Relaxed crystal structures

Hf9W4B (P63/mmc), relaxed in PBEsol:
{"group": "P6_3/mmc", "cell": {"a": 8.478, "c": 8.46}, "sites": [["Hf", "6h", 0.5396, 0.0792, 0.25], ["Hf", "12k", 0.2032, 0.4064, 0.056], ["W", "2a", 0, 0, 0], ["W", "6h", 0.8889, 0.7778, 0.25], ["B", "2c", "1/3", "2/3", 0.25]]}

Hf2TcIn (P4/mmm), relaxed in r2SCAN:
{"group": "P4/mmm", "cell": {"a": 3.332, "c": 6.979}, "sites": [["Hf", "2g", 0, 0, 0.2195], ["Tc", "1c", 0.5, 0.5, 0], ["In", "1d", 0.5, 0.5, 0.5]]}

Hf2TcIn (Fm-3m), relaxed in r2SCAN:
{"group": "Fm-3m", "cell": {"a": 6.751}, "sites": [["Hf", "8c", 0.25, 0.25, 0.25], ["Tc", "4a", 0, 0, 0], ["In", "4b", 0.5, 0.5, 0.5]]}

Hf2NiGa3 (R-3m), relaxed in r2SCAN:
{"group": "R-3m", "cell": {"a": 5.167, "c": 12.242}, "sites": [["Hf", "6c", 0, 0, 0.3729], ["Ni", "3a", 0, 0, 0], ["Ga", "9d", 0.5, 0, 0.5]]}
